Relaxed point defects in N2H4O3 (P-421m)

Each is one defect in a periodic cell, named by the atoms that it adds and removes. Nearby atoms may have rearranged, and its site needn't be the most stable one. Unless it was free, the lattice is the bulk crystal's, which may come from another functional.

N in place of one O atom (H32N17O23, charge +1), loosely relaxed in r2SCAN+rVV10:
72
Lattice="5.5684 5.5684 -4.7164 5.5684 -5.5684 -4.7164 -5.5684 5.5684 -4.7164" pbc="T T T"
N 5.553 5.555 -14.105
O 3.557 6.341 -12.071
O 4.803 3.546 -11.399
N 2.79 5.574 -11.429
O 2.815 5.605 -10.168
H 1.954 2.545 -10.103
H 3.613 2.841 -10.101
H 5.482 4.745 -10.082
H 1.958 8.272 -10.077
H 5.717 0.841 -9.955
H 7.505 2.629 -9.977
N 2.784 2.683 -9.508
N 5.568 0.011 -9.361
N 8.337 2.773 -9.384
H 2.932 1.854 -8.913
H 2.64 3.5 -8.905
H 0.713 5.427 -8.918
H 4.816 5.716 -8.885
H 2.93 7.605 -8.881
H 0.825 -0.151 -8.804
H 4.729 0.149 -8.777
H 10.312 0.123 -8.768
H 8.474 1.962 -8.765
H 6.379 -0.128 -8.743
O -0.025 2.766 -8.554
O 5.516 2.835 -8.537
O 0.046 8.304 -8.534
N 2.045 4.842 -7.583
O 1.991 -0.771 -7.487
O 3.553 0.774 -7.474
O -2.009 6.337 -7.477
O 3.601 6.386 -7.49
O 7.57 -0.776 -7.31
N 0.033 2.819 -7.303
N 5.54 2.813 -7.287
N 0.023 8.325 -7.283
N 2.766 0.002 -6.854
N -2.784 5.556 -6.855
N 2.795 5.581 -6.925
O 4.737 -2.06 -6.686
O 6.328 2.029 -6.682
O 0.85 2.075 -6.681
O -0.716 3.634 -6.684
O 4.773 3.572 -6.628
O 0.787 7.563 -6.621
O 2.746 5.537 -5.662
O 2.76 0.001 -5.603
O -2.788 5.551 -5.605
H 5.325 -0.825 -5.401
H 0.209 0.833 -5.364
H 5.621 0.834 -5.395
H -1.954 2.998 -5.36
H 5.682 -4.752 -5.271
H 3.598 -2.666 -5.266
H 5.407 4.724 -5.266
H 1.962 2.659 -5.238
H 3.621 2.938 -5.237
H -0.13 4.75 -5.244
N 0.068 0.004 -4.769
N 5.463 0.004 -4.803
N -2.783 2.857 -4.765
N 2.793 2.79 -4.641
H 0.898 -0.143 -4.177
H 4.635 0.15 -4.207
H -2.931 3.687 -4.172
H 2.632 -1.957 -4.08
H 2.932 1.952 -4.055
H 2.653 3.602 -4.024
O 0.011 2.801 -3.846
O 2.009 -0.786 -2.771
N -0.027 2.758 -2.595
O 0.724 1.958 -1.965

N in place of one O atom (H32N17O23, charge -1), loosely relaxed in r2SCAN+rVV10:
72
Lattice="5.5684 5.5684 -4.7164 5.5684 -5.5684 -4.7164 -5.5684 5.5684 -4.7164" pbc="T T T"
O 3.549 6.331 -12.298
N 2.777 5.564 -11.653
O 4.745 3.604 -11.332
O 2.79 5.578 -10.404
H 7.526 2.661 -10.113
H 1.929 2.724 -9.917
H 3.557 3.084 -9.877
H 5.307 4.742 -9.877
H 1.954 8.097 -9.868
N 2.729 2.904 -9.297
N 0.118 5.518 -9.305
N 5.472 5.566 -9.284
N 2.779 8.261 -9.277
H 6.48 -0.157 -9.021
H 4.811 0.116 -8.96
H 10.276 0.138 -8.97
H 8.489 1.925 -8.962
H 0.809 -0.137 -8.899
H 2.901 2.068 -8.722
H 2.508 3.741 -8.656
H 0.951 5.298 -8.66
H -0.722 5.69 -8.735
H 4.65 5.74 -8.63
H 2.956 7.437 -8.625
O -0.076 2.711 -8.523
O 5.649 2.672 -8.543
O -0.114 8.437 -8.542
O 1.993 -0.755 -7.483
O 7.558 -0.785 -7.549
O 3.579 0.756 -7.522
O -2.025 6.365 -7.523
O 3.569 6.353 -7.546
N 1.944 4.738 -7.412
N -0.088 2.7 -7.275
N 5.63 2.72 -7.291
N -0.069 8.42 -7.29
N 2.793 0.012 -6.869
N 2.728 5.518 -6.871
N -2.776 5.583 -6.874
O 4.846 3.526 -6.71
O 0.742 7.644 -6.706
O 4.829 -1.971 -6.649
O 0.68 1.921 -6.639
O 6.39 1.97 -6.618
O -0.871 3.467 -6.644
O 2.802 0.025 -5.619
O -2.764 5.591 -5.622
O 2.864 5.654 -5.58
H 1.936 2.691 -5.452
H -0.094 4.728 -5.467
H 0.183 6.382 -5.456
H 5.714 -4.74 -5.398
H 3.612 -2.634 -5.388
H 3.591 2.97 -5.447
H 5.438 4.743 -5.409
H 5.51 -0.851 -5.21
H 0.042 0.814 -5.178
H 5.868 0.777 -5.169
H -1.974 2.833 -5.172
N 0.054 5.55 -4.861
N 2.783 -2.781 -4.793
N 2.761 2.841 -4.85
N 5.568 5.568 -4.804
H 2.622 3.699 -4.293
H 2.648 -1.974 -4.169
H 2.898 2.031 -4.231
H 0.755 -0.153 -4.009
H -2.94 3.542 -3.999
O 0.036 2.827 -3.814
O 2.022 -0.785 -2.767
N 0.038 2.825 -2.565
O 0.814 2.051 -1.933

H in place of one N atom (H33N15O24, charge -2), loosely relaxed in r2SCAN+rVV10:
72
Lattice="5.5684 5.5684 -4.7164 5.5684 -5.5684 -4.7164 -5.5684 5.5684 -4.7164" pbc="T T T"
N 5.613 5.499 -13.919
H 4.785 5.617 -13.314
O 3.554 6.231 -12.073
N 2.732 5.419 -11.534
O 4.828 3.553 -11.299
O 2.663 5.366 -10.28
H 5.681 0.841 -10.074
H 5.415 4.823 -10.116
H 1.956 8.235 -10.077
H 3.672 2.875 -9.877
H 2.017 2.578 -9.762
H 7.525 2.589 -9.734
N 2.885 2.732 -9.231
N 0.009 5.611 -9.176
H 4.721 6.003 -9.162
H 3.109 7.526 -9.169
H 6.387 -0.296 -9.147
N 8.35 2.76 -9.144
H 4.789 -0.014 -8.992
H 0.874 -0.237 -8.611
H 3.055 1.903 -8.64
H 2.757 3.561 -8.631
H 0.83 5.457 -8.566
H -0.834 5.787 -8.603
H 8.516 1.94 -8.534
O 5.597 2.934 -8.539
O -0.133 8.346 -8.521
O 0.468 2.393 -8.014
O 7.582 -0.891 -7.522
H -0.185 3.01 -7.516
O 3.718 6.357 -7.51
O -2.195 6.546 -7.506
O 2.161 -0.913 -7.444
O 3.696 0.648 -7.395
O 2.141 4.838 -7.403
N 5.581 2.808 -7.29
N 0.005 8.363 -7.277
N 5.559 -2.759 -6.959
O 1.032 1.661 -6.875
N -2.965 5.764 -6.877
N 2.907 -0.132 -6.796
O -1.09 3.882 -6.798
N 2.943 5.642 -6.831
O 6.286 1.928 -6.732
O 0.878 7.648 -6.721
O 4.84 3.568 -6.599
O 6.348 -3.551 -6.371
O 4.805 -2.006 -6.255
H -1.69 3.363 -6.151
H 1.742 2.358 -6.05
H -0.581 4.484 -6.149
H 0.223 0.871 -5.757
H 3.408 2.936 -5.552
O -2.966 5.749 -5.633
O 2.963 5.711 -5.58
O 2.876 -0.139 -5.541
N 2.481 2.75 -5.155
H 5.424 -0.784 -5.062
H 5.745 0.859 -5.062
H 5.473 4.711 -5.131
H 5.766 -4.769 -5.015
H 3.598 -2.649 -5.043
N -0.002 0.177 -4.966
N -2.682 2.804 -4.97
N -0.026 5.483 -4.958
H 2.163 3.607 -4.706
H 2.6 2.036 -4.431
H 0.781 0.096 -4.304
H -2.75 3.553 -4.282
H 2.612 -1.966 -3.853
O -0.064 2.853 -3.477
O 1.826 -0.575 -2.805

H in place of one O atom (H33N16O23, charge +1), loosely relaxed in r2SCAN+rVV10:
72
Lattice="5.5684 5.5684 -4.7164 5.5684 -5.5684 -4.7164 -5.5684 5.5684 -4.7164" pbc="T T T"
O 3.586 6.369 -12.293
N 2.829 5.611 -11.612
O 4.829 3.596 -11.376
O 2.867 5.653 -10.366
H 2.102 2.638 -10.133
H 7.4 2.614 -10.059
H 3.741 2.944 -10.068
H 5.695 0.842 -9.98
H 5.433 4.724 -9.984
H 1.939 8.219 -9.985
N 2.895 2.791 -9.49
N 8.245 2.768 -9.48
N 5.56 0.032 -9.354
N 5.565 5.537 -9.361
N 2.753 8.351 -9.363
H 0.811 -0.249 -8.88
H 10.285 0.047 -8.892
H 8.402 1.933 -8.892
H 3.033 1.964 -8.887
H 2.74 3.628 -8.904
H 0.844 5.524 -8.906
H 6.398 -0.106 -8.765
H 4.732 0.184 -8.754
H 4.728 5.67 -8.769
H 2.886 7.514 -8.771
O 5.565 2.787 -8.537
H 0.07 2.851 -8.507
O 0.003 8.349 -8.536
O 1.98 4.765 -7.603
O 1.998 -0.77 -7.481
O 7.601 -0.752 -7.477
O 3.55 0.789 -7.474
N 0.022 2.805 -7.459
O -1.995 6.333 -7.474
O 3.527 6.312 -7.47
N 5.564 2.786 -7.287
N 0.001 8.351 -7.286
O 0.768 2.001 -6.91
O -0.786 3.556 -6.916
N 2.729 5.512 -6.9
N 2.765 0.016 -6.849
N -2.77 5.549 -6.848
O 6.378 2.047 -6.659
O 4.751 3.524 -6.657
O 0.738 7.538 -6.655
O 4.792 -2.011 -6.54
O 2.676 5.462 -5.655
O 2.742 0.031 -5.598
O -2.754 5.527 -5.597
H 3.47 -2.646 -5.405
H 5.421 -0.681 -5.418
H 5.727 0.957 -5.353
H 3.626 2.912 -5.264
H 5.398 4.615 -5.343
H 0.132 0.803 -5.216
H 1.981 2.632 -5.205
H -1.982 2.919 -5.218
H -0.153 4.766 -5.205
N 5.575 0.111 -4.774
N 5.551 5.46 -4.764
N 2.816 2.776 -4.638
H 2.536 -1.973 -4.163
H 4.748 0.249 -4.172
H 0.827 -0.177 -4.048
H 2.969 1.948 -4.038
H -2.962 3.613 -4.049
H 2.679 3.615 -4.048
O 0 2.783 -3.713
O 2.016 -0.787 -2.765
N -0.002 2.785 -2.466
O 0.77 2.011 -1.82
H 0.136 0.685 -0.688

H in place of one O atom (H33N16O23, charge -1), loosely relaxed in r2SCAN+rVV10:
72
Lattice="5.5684 5.5684 -4.7164 5.5684 -5.5684 -4.7164 -5.5684 5.5684 -4.7164" pbc="T T T"
N 5.539 5.564 -13.942
H 4.729 5.725 -13.323
O 3.458 6.243 -12.085
N 2.643 5.434 -11.554
O 4.748 3.507 -11.379
O 2.585 5.37 -10.302
H 5.394 4.847 -10.219
H 2.063 8.18 -10.22
H 2.035 2.604 -9.915
H 3.684 2.881 -9.929
H 7.525 2.589 -9.82
N 2.864 2.747 -9.315
N -0.038 5.648 -9.313
N 8.348 2.757 -9.226
H 4.739 5.914 -9.129
H 3.13 7.525 -9.13
H 6.34 -0.354 -9.048
H 4.714 -0.023 -9.047
H 0.814 -0.169 -8.651
H 3.012 1.919 -8.713
H 2.747 3.592 -8.732
H 0.806 5.531 -8.731
H 8.51 1.947 -8.606
O 5.565 2.812 -8.535
O 0.033 8.347 -8.525
H 0.606 3.388 -7.838
O 2.085 -0.86 -7.51
O 7.478 -0.876 -7.545
O 3.628 0.694 -7.475
O 2.076 4.859 -7.495
O -2.089 6.415 -7.476
O 3.628 6.412 -7.51
N -0.062 2.723 -7.431
N 5.548 2.792 -7.284
N 0.006 8.336 -7.275
N 5.558 -2.794 -7.028
N 2.848 -0.091 -6.86
N -2.871 5.631 -6.861
N 2.858 5.651 -6.874
O 6.284 1.971 -6.659
O 0.815 1.939 -6.616
O -0.846 3.602 -6.619
O 4.805 3.582 -6.636
O 0.801 7.585 -6.642
O 6.336 -3.563 -6.38
O 4.789 -2.015 -6.382
H 0.224 0.988 -5.749
H 1.795 2.545 -5.658
H -1.797 3.01 -5.749
H -0.24 4.579 -5.66
O 2.847 -0.105 -5.61
O -2.892 5.631 -5.611
O 2.859 5.645 -5.621
H 3.488 2.927 -5.452
H 0.141 6.272 -5.452
H 5.388 -0.749 -5.197
H 5.664 0.9 -5.21
H 5.688 -4.752 -5.115
H 3.601 -2.662 -5.115
H 5.372 4.74 -5.103
N -0.01 0.155 -4.995
N -2.629 2.776 -4.996
N 2.619 2.748 -4.932
N -0.036 5.403 -4.933
H 0.79 0.013 -4.372
H -2.772 3.576 -4.372
H 2.763 1.93 -4.33
H 2.43 3.556 -4.331
H 4.702 0.227 -3.996
H 2.615 -1.968 -3.935
O -0.017 2.766 -3.548
O 1.924 -0.7 -2.79

O in place of one N atom (H32N15O25, charge +1), loosely relaxed in r2SCAN+rVV10:
72
Lattice="5.5684 5.5684 -4.7164 5.5684 -5.5684 -4.7164 -5.5684 5.5684 -4.7164" pbc="T T T"
O 3.744 6.169 -12.407
N 2.887 5.528 -11.71
O 4.84 3.584 -11.353
O 2.882 5.665 -10.473
H 1.9 2.73 -10.19
H 3.56 3.052 -10.222
H 1.951 8.144 -10.065
H 5.437 4.734 -9.978
H 7.489 2.618 -9.873
N 2.736 2.904 -9.615
N 2.791 8.27 -9.478
N -0.025 5.552 -9.369
N 5.56 5.557 -9.369
N 8.333 2.756 -9.294
H 10.274 0.13 -8.99
H 4.773 0.183 -9.013
H 2.899 2.083 -9.028
H 2.586 3.724 -9.006
H 6.414 -0.173 -8.922
H 2.936 7.435 -8.887
H 8.534 1.9 -8.754
H 0.816 5.385 -8.788
H 4.716 5.683 -8.787
H 1.665 -0.112 -8.516
O 0.076 2.664 -8.511
O 5.449 2.813 -8.469
O 0.004 8.379 -8.533
O 1.745 -0.543 -7.626
O 3.519 6.321 -7.554
O 7.613 -0.806 -7.547
O 3.426 0.912 -7.496
O 1.978 4.753 -7.545
O -2.038 6.353 -7.38
N 0.013 2.739 -7.267
N 0.042 8.387 -7.284
N 5.538 2.832 -7.228
N 2.69 0.134 -6.903
N 2.744 5.547 -6.92
O -0.815 3.525 -6.714
N -2.807 5.584 -6.739
O 0.866 7.646 -6.669
O 4.652 -2.037 -6.62
O 6.301 2.023 -6.634
O 4.833 3.673 -6.572
O 0.771 2.023 -6.55
O 2.704 -0.124 -5.718
O 2.74 5.562 -5.672
H 5.321 4.772 -5.517
O -2.792 5.605 -5.48
H -1.953 2.861 -5.364
H -0.108 4.737 -5.434
H 0.25 6.385 -5.44
H 1.962 2.646 -5.293
H 3.622 2.956 -5.269
H 3.567 -2.622 -5.199
H 5.365 -0.84 -5.246
H 0.128 0.828 -5.237
H 5.694 0.815 -5.243
O 5.466 5.591 -4.93
N 0.051 5.567 -4.839
N 2.787 2.788 -4.688
H -2.911 3.51 -4.155
H 2.935 1.97 -4.079
H 2.625 3.616 -4.087
H 0.798 -0.148 -4.027
H 4.742 0.14 -4.021
H 2.627 -2.027 -3.924
O -0.019 2.795 -3.746
O 1.984 -0.772 -2.627
N -0.138 2.747 -2.512
O 0.558 1.899 -1.852
H 0.002 0.854 -0.802

O in place of one N atom (H32N15O25, charge -1), loosely relaxed in r2SCAN+rVV10:
72
Lattice="5.5684 5.5684 -4.7164 5.5684 -5.5684 -4.7164 -5.5684 5.5684 -4.7164" pbc="T T T"
H 4.749 5.709 -13.348
O 3.49 6.328 -12.12
N 2.708 5.513 -11.555
O 4.752 3.53 -11.405
O 2.691 5.435 -10.302
H 2.098 8.167 -10.23
H 5.393 4.794 -10.145
H 7.47 2.557 -10.034
H 1.893 2.656 -9.866
H 3.552 2.973 -9.903
N 8.274 2.748 -9.422
N 0.021 5.609 -9.378
N -0.02 0.021 -9.272
N 2.745 2.785 -9.296
H 4.749 -0.021 -9.044
H 4.717 5.812 -9.006
H 6.407 -0.162 -8.913
H 2.913 7.483 -8.926
H 8.44 1.965 -8.773
H 0.827 -0.185 -8.722
H 2.929 1.936 -8.742
H 2.58 3.578 -8.657
H 0.821 5.465 -8.743
O -0.046 2.823 -8.602
O 5.528 2.779 -8.577
O -0.012 8.374 -8.579
O -0.844 3.568 -7.869
O 2.064 -0.855 -7.511
O 7.519 -0.806 -7.519
O 3.605 0.706 -7.531
O -2.089 6.406 -7.522
O 3.562 6.389 -7.524
O 2.01 4.846 -7.409
N 5.558 2.8 -7.326
N -0.031 8.34 -7.328
N 2.822 -0.053 -6.885
N -2.834 5.589 -6.907
N 2.83 5.62 -6.839
O 6.331 2.016 -6.701
O 4.81 3.592 -6.682
O 0.739 7.547 -6.707
O 4.778 -2.007 -6.531
O 0.641 2.153 -6.353
O -0.321 3.083 -6.091
O -2.78 5.528 -5.654
O 2.812 -0.023 -5.635
O 2.905 5.645 -5.587
H 0.173 0.914 -5.531
H 1.883 2.632 -5.51
H 0.159 6.231 -5.498
H -1.756 2.729 -5.42
H 3.569 2.964 -5.392
H 0.024 4.514 -5.416
H 3.561 -2.681 -5.266
H 5.755 0.838 -5.286
H 5.456 -0.827 -5.205
H 5.374 4.818 -5.212
H 5.669 -4.658 -5.066
N -0.023 0.076 -4.872
N -2.673 2.705 -4.87
N 0.051 5.43 -4.859
N 2.713 2.808 -4.844
H 0.786 -0.065 -4.254
H -2.79 3.574 -4.337
H 2.843 1.986 -4.24
H 2.546 3.627 -4.247
H 2.546 -1.973 -4.146
H 4.75 0.193 -4.087
O 0.047 2.717 -3.63
O 1.929 -0.722 -2.821
N 0.002 2.758 -2.388
O 0.76 2 -1.714

O in place of one H atom (H31N16O25, charge +1, atomic moments summing to 1.8 μB), loosely relaxed in r2SCAN+rVV10:
72
Lattice="5.5684 5.5684 -4.7164 5.5684 -5.5684 -4.7164 -5.5684 5.5684 -4.7164" pbc="T T T"
N 5.562 5.563 -14.131
O 3.506 6.344 -12.219
N 2.781 5.548 -11.567
O 4.883 3.699 -11.283
O 2.814 5.551 -10.314
H 3.606 2.922 -10.077
H 5.734 0.874 -9.991
H 1.957 2.601 -10.033
H 7.464 2.641 -10.037
H 1.968 8.172 -10.039
H 5.385 4.632 -9.935
N 2.796 2.765 -9.459
N 2.816 8.301 -9.466
N 5.59 0.028 -9.423
N 8.297 2.765 -9.439
N 5.528 5.419 -9.228
H 8.431 1.93 -8.851
H 2.649 3.6 -8.873
H 0.806 5.552 -8.851
H 2.963 7.481 -8.861
H 0.831 -0.158 -8.833
H 6.402 -0.121 -8.806
H 4.744 0.138 -8.844
H 10.311 0.12 -8.803
H 2.965 1.953 -8.849
O -0.119 2.889 -8.727
O 5.556 2.793 -8.527
H 4.726 5.424 -8.549
O -0.081 8.44 -8.474
O 2.004 4.852 -7.552
O 2.055 -0.801 -7.525
N 0.118 2.861 -7.493
O 3.643 6.314 -7.461
O -2.03 6.37 -7.458
O 7.58 -0.826 -7.448
O 3.611 0.754 -7.433
N 5.56 2.791 -7.277
N 0.011 8.438 -7.236
O 1.096 2.191 -7.098
N 2.788 5.575 -6.875
N 2.801 -0.03 -6.848
N -2.766 5.562 -6.832
O 6.335 2.014 -6.656
O -0.607 3.507 -6.699
O 0.776 7.626 -6.651
O 4.802 -2.004 -6.627
O 4.789 3.575 -6.65
O 2.738 -0.049 -5.592
O -2.753 5.54 -5.583
O 2.739 5.566 -5.626
H 1.932 2.586 -5.384
H -1.937 2.818 -5.369
H 5.688 -4.738 -5.285
H 3.556 -2.666 -5.316
H 5.42 -0.734 -5.316
H 5.675 0.928 -5.341
H 3.578 2.905 -5.336
H 5.411 4.741 -5.304
H -0.081 4.784 -5.328
O -0.057 1.03 -5.214
N 2.736 2.748 -4.761
N 5.544 0.104 -4.732
H 2.875 1.923 -4.16
H -2.851 3.578 -4.171
H 2.571 3.572 -4.167
H 2.611 -1.982 -4.114
H 4.714 0.234 -4.137
H 0.87 -0.283 -4.016
O -0.029 2.883 -3.819
O 2.038 -0.803 -2.736
N -0.014 2.805 -2.566
O 0.742 1.978 -2.004

O in place of one H atom (H31N16O25, charge -1), loosely relaxed in r2SCAN+rVV10:
72
Lattice="5.5684 5.5684 -4.7164 5.5684 -5.5684 -4.7164 -5.5684 5.5684 -4.7164" pbc="T T T"
N 5.517 5.57 -14.069
O 3.457 6.378 -12.249
N 2.716 5.538 -11.66
O 4.764 3.596 -11.366
O 2.736 5.464 -10.41
H 2.095 8.029 -10.122
H 5.724 0.888 -10.042
H 7.487 2.662 -10.006
H 3.578 2.932 -10.022
H 5.371 4.749 -9.954
H 1.921 2.652 -9.938
N 8.317 2.737 -9.403
N 2.782 2.794 -9.383
H 6.404 -0.153 -8.899
H 4.752 0.148 -8.881
H 0.835 5.677 -8.853
H 3.143 7.478 -8.903
H 0.791 -0.177 -8.785
H 8.446 1.877 -8.846
H 2.938 1.977 -8.775
H 2.671 3.626 -8.789
H 4.93 5.847 -8.757
H 10.29 0.208 -8.725
O -0.152 2.758 -8.579
O 5.535 2.855 -8.53
O 0.012 8.396 -8.526
O 2.143 5.228 -7.771
O 2.097 -0.875 -7.556
O 7.531 -0.792 -7.609
O 3.57 0.748 -7.43
N 0.164 3.094 -7.404
N 5.525 2.824 -7.271
O -1.911 6.305 -7.304
O 3.802 6.559 -7.34
N -0.012 8.403 -7.276
N 5.581 -2.668 -7.158
O 1.308 2.906 -6.976
N 2.846 -0.13 -6.861
N 2.894 5.777 -6.93
N -2.747 5.531 -6.754
O 6.306 2.018 -6.672
O -0.716 3.698 -6.691
O 4.742 3.565 -6.62
O 0.772 7.638 -6.638
O 4.859 -1.945 -6.41
O 2.75 5.573 -5.71
O 2.889 -0.254 -5.624
O 0.398 1.045 -5.595
H 3.072 2.438 -5.472
H -1.82 2.77 -5.498
O -2.851 5.537 -5.505
H 5.579 0.914 -5.351
H -0.138 4.802 -5.423
H 5.682 -4.76 -5.254
H 3.586 -2.667 -5.264
H 5.429 -0.757 -5.224
H 5.302 4.733 -5.199
H 1.456 1.735 -5.09
N -2.627 2.668 -4.857
N 0.008 5.601 -4.771
N 0.109 0.01 -4.706
N 5.534 0.123 -4.69
N 2.422 2.302 -4.697
H 2.178 3.22 -4.324
H -2.771 3.543 -4.334
H 0.941 -0.253 -4.151
H 4.731 0.236 -4.056
H 2.644 -2.035 -4.044
H 2.89 1.769 -3.958
O -0.098 2.996 -3.672
O 2.075 -0.797 -2.719
O 0.832 2.084 -1.919
